Relaxed structures from a DFT study of one Ag atom on free-standing pristine monolayer h-BN

They can include metastable forms and reference structures, such as a clean host or a free molecule. Learned potentials proposed many of the starting structures, and made any amorphous part.

A slab (1 Ag, 36 B and 36 N atoms, net moment 1 μB), relaxed in r2SCAN+rVV10:
73
Lattice="14.9964 0 0 -7.4982 12.9873 0 0 0 14" pbc="T T F"
N 1.252 0.72 5.633
N 13.745 0.72 5.635
B 0.001 1.442 5.642
N 0 2.887 5.636
N 3.749 0.721 5.672
N 6.248 0.721 5.694
N 8.748 0.721 5.693
N 11.246 0.721 5.67
B 2.502 1.443 5.655
B 4.999 1.442 5.686
B 7.498 1.442 5.696
B 9.996 1.443 5.684
B 12.493 1.443 5.655
N 2.499 2.885 5.662
N 4.999 2.885 5.688
N 7.498 2.885 5.695
N 9.997 2.885 5.685
N 12.496 2.885 5.66
B -1.252 3.609 5.656
B 1.252 3.609 5.657
B 3.75 3.607 5.681
B 6.249 3.607 5.694
B 8.747 3.607 5.693
B 11.246 3.608 5.679
N 3.749 5.05 5.689
N 6.248 5.05 5.696
N 8.748 5.05 5.694
N 11.247 5.05 5.685
N -1.25 5.05 5.673
N 1.25 5.05 5.674
B -2.5 5.772 5.685
B 0 5.772 5.681
B 2.5 5.772 5.687
B 4.999 5.771 5.695
B 7.498 5.771 5.696
B 9.997 5.772 5.692
N -2.5 7.214 5.694
N 0 7.214 5.694
N 2.499 7.214 5.696
N 4.999 7.214 5.696
N 7.498 7.214 5.694
N 9.997 7.214 5.694
B -3.749 7.936 5.695
B -1.25 7.936 5.697
B 1.25 7.936 5.698
B 3.749 7.936 5.696
B 6.248 7.935 5.693
B 8.748 7.936 5.692
N -3.749 9.379 5.693
N -1.25 9.379 5.701
N 1.25 9.379 5.7
N 3.749 9.379 5.693
N 6.248 9.379 5.685
N 8.748 9.379 5.684
B -4.999 10.1 5.683
B -2.5 10.1 5.696
B 0 10.1 5.701
B 2.499 10.1 5.696
B 4.998 10.099 5.684
B 7.498 10.099 5.677
N -4.999 11.543 5.67
N -2.5 11.543 5.692
N 0 11.543 5.7
N 2.499 11.543 5.691
N 4.998 11.543 5.67
N 7.498 11.543 5.658
B -6.248 12.262 5.654
B -3.749 12.265 5.678
B -1.25 12.265 5.696
B 1.249 12.265 5.696
B 3.748 12.265 5.678
B 6.248 12.261 5.654
Ag -0.118 1.473 8.367

A slab (1 Ag, 36 B and 36 N atoms, net moment 1 μB), relaxed in r2SCAN+rVV10:
73
Lattice="14.9964 0 0 -7.4982 12.9873 0 0 0 14" pbc="T T F"
N 1.249 0.742 5.647
N 13.745 0.743 5.645
N 6.247 9.399 5.643
N 8.748 9.399 5.644
B 4.997 10.12 5.648
B 7.497 10.114 5.642
N -4.999 11.564 5.645
N 4.997 11.564 5.643
N 7.497 11.564 5.639
B -6.243 12.289 5.644
B 6.241 12.289 5.643
N 3.749 0.742 5.66
N 6.248 0.742 5.666
N 8.747 0.742 5.664
N 11.246 0.742 5.658
B -0.001 1.464 5.653
B 2.5 1.464 5.658
B 4.999 1.463 5.665
B 7.497 1.463 5.667
B 9.996 1.463 5.664
B 12.494 1.464 5.657
N -0.001 2.906 5.662
N 2.499 2.906 5.665
N 4.998 2.906 5.667
N 7.497 2.906 5.668
N 9.997 2.906 5.666
N 12.496 2.906 5.663
B -1.251 3.628 5.666
B 1.249 3.628 5.667
B 3.749 3.628 5.668
B 6.248 3.627 5.668
B 8.747 3.627 5.668
B 11.246 3.628 5.667
N -1.251 5.071 5.67
N 1.249 5.071 5.67
N 3.748 5.071 5.669
N 6.248 5.07 5.667
N 8.747 5.071 5.667
N 11.246 5.071 5.669
B -2.5 5.792 5.67
B -0.001 5.792 5.671
B 2.499 5.792 5.67
B 4.998 5.792 5.667
B 7.497 5.791 5.665
B 9.997 5.792 5.667
N -2.5 7.235 5.669
N -0.001 7.235 5.671
N 2.499 7.235 5.668
N 4.998 7.235 5.661
N 7.497 7.235 5.658
N 9.997 7.235 5.663
B -3.75 7.956 5.664
B -1.251 7.957 5.67
B 1.249 7.957 5.669
B 3.748 7.956 5.663
B 6.247 7.954 5.655
B 8.747 7.954 5.656
N -3.75 9.4 5.659
N -1.251 9.4 5.667
N 1.249 9.4 5.666
N 3.748 9.4 5.657
B -4.999 10.12 5.651
B -2.5 10.121 5.663
B -0.001 10.121 5.667
B 2.498 10.121 5.661
N -2.5 11.564 5.662
N -0.001 11.564 5.665
N 2.498 11.564 5.659
B -3.748 12.287 5.657
B -1.25 12.286 5.665
B 1.248 12.286 5.664
B 3.746 12.287 5.654
Ag 7.477 11.548 8.361

A slab (1 Ag, 36 B and 36 N atoms, net moment 1 μB), relaxed in r2SCAN+rVV10:
73
Lattice="14.9964 0 0 -7.4982 12.9873 0 0 0 14" pbc="T T F"
N 1.241 0.726 5.638
N 3.741 0.726 5.645
N 13.737 0.726 5.643
B -0.015 1.451 5.642
B 2.497 1.451 5.643
N -0.009 2.892 5.644
N 2.491 2.892 5.644
B 1.241 3.614 5.65
N -5.007 11.548 5.645
N 7.489 11.548 5.644
B -6.257 12.263 5.642
B 6.238 12.27 5.65
N 6.24 0.726 5.663
N 8.739 0.726 5.669
N 11.238 0.726 5.662
B 4.992 1.448 5.657
B 7.49 1.448 5.668
B 9.988 1.448 5.668
B 12.486 1.448 5.656
N 4.99 2.891 5.659
N 7.489 2.891 5.668
N 9.989 2.891 5.669
N 12.488 2.891 5.66
B -1.26 3.614 5.656
B 3.742 3.614 5.657
B 6.24 3.613 5.666
B 8.739 3.612 5.67
B 11.238 3.613 5.667
N -1.259 5.055 5.662
N 1.241 5.055 5.659
N 3.74 5.055 5.662
N 6.24 5.055 5.668
N 8.739 5.055 5.671
N 11.238 5.055 5.669
B -2.509 5.777 5.667
B -0.009 5.777 5.664
B 2.491 5.777 5.664
B 4.99 5.777 5.667
B 7.489 5.777 5.67
B 9.989 5.777 5.67
N -2.508 7.22 5.668
N -0.009 7.22 5.668
N 2.491 7.22 5.668
N 4.99 7.22 5.668
N 7.489 7.22 5.668
N 9.989 7.22 5.668
B -3.758 7.941 5.667
B -1.259 7.941 5.669
B 1.241 7.941 5.669
B 3.74 7.941 5.668
B 6.24 7.941 5.667
B 8.739 7.94 5.666
N -3.758 9.384 5.663
N -1.259 9.384 5.668
N 1.241 9.384 5.67
N 3.74 9.384 5.668
N 6.239 9.384 5.662
N 8.739 9.384 5.659
B -5.007 10.104 5.657
B -2.508 10.105 5.664
B -0.009 10.106 5.669
B 2.49 10.106 5.669
B 4.99 10.105 5.663
B 7.489 10.104 5.656
N -2.508 11.549 5.659
N -0.009 11.549 5.668
N 2.491 11.549 5.668
N 4.99 11.549 5.658
B -3.757 12.27 5.651
B -1.258 12.27 5.664
B 1.241 12.27 5.669
B 3.74 12.27 5.664
Ag 1.173 0.756 8.362

A slab (36 B and 36 N atoms), relaxed in r2SCAN+rVV10:
72
Lattice="14.9964 0 0 -7.4982 12.9873 0 0 0 14" pbc="T T F"
N 1.249 0.722 7.004
N 3.748 0.722 7.002
N 6.248 0.722 6.999
N 8.747 0.722 6.998
N 11.246 0.722 7.001
N 13.746 0.722 7.004
B -0.001 1.443 7.003
B 2.498 1.443 7.002
B 4.998 1.443 7
B 7.497 1.443 6.998
B 9.997 1.443 6.999
B 12.496 1.443 7.001
N -0.001 2.886 7.001
N 2.498 2.886 7
N 4.998 2.886 6.999
N 7.497 2.886 6.997
N 9.997 2.886 6.998
N 12.496 2.886 6.999
B -1.251 3.608 6.999
B 1.249 3.608 6.999
B 3.748 3.608 6.999
B 6.247 3.608 6.998
B 8.747 3.608 6.997
B 11.246 3.608 6.998
N -1.251 5.051 6.997
N 1.249 5.051 6.997
N 3.748 5.051 6.998
N 6.248 5.051 6.997
N 8.747 5.051 6.997
N 11.246 5.051 6.996
B -2.5 5.772 6.996
B -0.001 5.772 6.996
B 2.498 5.772 6.997
B 4.998 5.772 6.998
B 7.497 5.772 6.998
B 9.997 5.772 6.997
N -2.5 7.215 6.996
N -0.001 7.215 6.995
N 2.498 7.215 6.997
N 4.998 7.215 6.999
N 7.497 7.215 6.999
N 9.997 7.215 6.998
B -3.75 7.937 6.998
B -1.251 7.937 6.996
B 1.249 7.937 6.996
B 3.748 7.937 6.998
B 6.248 7.937 7
B 8.747 7.937 7
N -3.75 9.38 6.999
N -1.251 9.38 6.997
N 1.249 9.38 6.997
N 3.748 9.38 7
N 6.248 9.38 7.002
N 8.747 9.38 7.002
B -5 10.101 7.002
B -2.5 10.101 6.998
B -0.001 10.101 6.997
B 2.498 10.101 6.999
B 4.998 10.101 7.002
B 7.497 10.101 7.003
N -5 11.544 7.003
N -2.5 11.544 7
N -0.001 11.544 6.998
N 2.498 11.544 7
N 4.998 11.544 7.003
N 7.497 11.544 7.005
B -6.25 12.266 7.004
B -3.75 12.266 7.002
B -1.251 12.266 6.999
B 1.249 12.266 6.999
B 3.748 12.266 7.002
B 6.248 12.266 7.004
